Relaxed structures from a DFT study of atomic Mo adsorbed on Mo(321)

They can include metastable forms and reference structures, such as a clean host or a free molecule. Learned potentials proposed many of the starting structures, and made any amorphous part.

A slab (Mo67), relaxed in rev-vdW-DF2 with the first 30 atoms held:
67
Lattice="9.9571 0 0 -1.9914 11.1768 0 0 0 22.5" pbc="T T F"
Mo 0 0 6
Mo 7.966 1.863 6
Mo 5.974 3.726 6
Mo 3.983 5.588 6
Mo 1.991 7.451 6
Mo 0 9.314 6
Mo 2.987 0.532 6.841
Mo 0.996 2.395 6.841
Mo 8.961 4.258 6.841
Mo 6.97 6.121 6.841
Mo 4.978 7.983 6.841
Mo 2.987 9.846 6.841
Mo 5.974 1.065 7.683
Mo 3.983 2.927 7.683
Mo 1.991 4.79 7.683
Mo 0 6.653 7.683
Mo 7.966 8.516 7.683
Mo 5.974 10.379 7.683
Mo 8.961 1.597 8.525
Mo 6.97 3.46 8.525
Mo 4.978 5.322 8.525
Mo 2.987 7.185 8.525
Mo 0.996 9.048 8.525
Mo -0.996 10.911 8.525
Mo 3.983 0.266 9.366
Mo 1.991 2.129 9.366
Mo 0 3.992 9.366
Mo 7.966 5.854 9.366
Mo 5.974 7.717 9.366
Mo 3.983 9.58 9.366
Mo 6.99 0.79 10.221
Mo 5.002 2.648 10.215
Mo 3.009 4.512 10.207
Mo 1 6.378 10.173
Mo -0.988 8.241 10.225
Mo 6.99 10.107 10.22
Mo 0.038 1.306 11.074
Mo 8.007 3.167 11.074
Mo 6.013 5.033 11.073
Mo 4.022 6.895 11.058
Mo 2.02 8.76 11.058
Mo 0.041 10.622 11.066
Mo 3.03 1.832 11.914
Mo 1.038 3.708 11.903
Mo -0.97 5.574 11.892
Mo 7.008 7.432 11.905
Mo 5.023 9.285 11.913
Mo 3.027 11.143 11.917
Mo 1.986 6.133 12.702
Mo 7.988 0.52 12.777
Mo 5.999 2.381 12.769
Mo 4.037 4.226 12.794
Mo 0.002 7.986 12.758
Mo 7.98 9.866 12.787
Mo 0.962 1.08 13.491
Mo 8.955 2.952 13.507
Mo 6.978 4.792 13.493
Mo 4.935 6.632 13.545
Mo 2.956 8.523 13.546
Mo 0.971 10.396 13.494
Mo 3.953 1.57 14.237
Mo -0.004 5.323 14.242
Mo 7.932 7.161 14.216
Mo 5.943 9.017 14.232
Mo 3.956 10.872 14.231
Mo 2.029 3.501 14.255
Mo 2.863 5.936 14.921

A slab (Mo67), relaxed in rev-vdW-DF2 with the first 30 atoms held:
67
Lattice="9.9571 0 0 -1.9914 11.1768 0 0 0 22.5" pbc="T T F"
Mo 0 0 6
Mo 7.966 1.863 6
Mo 5.974 3.726 6
Mo 3.983 5.588 6
Mo 1.991 7.451 6
Mo 0 9.314 6
Mo 2.987 0.532 6.841
Mo 0.996 2.395 6.841
Mo 8.961 4.258 6.841
Mo 6.97 6.121 6.841
Mo 4.978 7.983 6.841
Mo 2.987 9.846 6.841
Mo 5.974 1.065 7.683
Mo 3.983 2.927 7.683
Mo 1.991 4.79 7.683
Mo 0 6.653 7.683
Mo 7.966 8.516 7.683
Mo 5.974 10.379 7.683
Mo 8.961 1.597 8.525
Mo 6.97 3.46 8.525
Mo 4.978 5.322 8.525
Mo 2.987 7.185 8.525
Mo 0.996 9.048 8.525
Mo -0.996 10.911 8.525
Mo 3.983 0.266 9.366
Mo 1.991 2.129 9.366
Mo 0 3.992 9.366
Mo 7.966 5.854 9.366
Mo 5.974 7.717 9.366
Mo 3.983 9.58 9.366
Mo 6.992 0.788 10.221
Mo 4.986 2.645 10.207
Mo 3.008 4.522 10.205
Mo 1.015 6.376 10.214
Mo -0.974 8.246 10.216
Mo 6.996 10.109 10.222
Mo 7.974 3.171 11.018
Mo 0.035 1.307 11.073
Mo 6 5.03 11.078
Mo 4.018 6.901 11.066
Mo 2.03 8.752 11.069
Mo 0.036 10.625 11.073
Mo 3.029 1.855 11.917
Mo 1.03 3.72 11.876
Mo -0.978 5.573 11.894
Mo 7.017 7.429 11.904
Mo 5.018 9.284 11.905
Mo 3.025 11.149 11.908
Mo 4.061 4.248 12.745
Mo 7.985 0.505 12.769
Mo 6.01 2.376 12.753
Mo 2.016 6.101 12.78
Mo 0.031 7.954 12.777
Mo 7.992 9.834 12.786
Mo 8.959 2.947 13.494
Mo 6.953 4.838 13.497
Mo 4.943 6.679 13.491
Mo 2.948 8.529 13.491
Mo 0.975 10.392 13.491
Mo 0.988 1.042 13.568
Mo 3.965 1.567 14.226
Mo 7.98 7.152 14.246
Mo 5.944 8.994 14.219
Mo 3.968 10.867 14.217
Mo 1.967 3.472 14.279
Mo -0.056 5.311 14.293
Mo 0.142 2.691 15.571
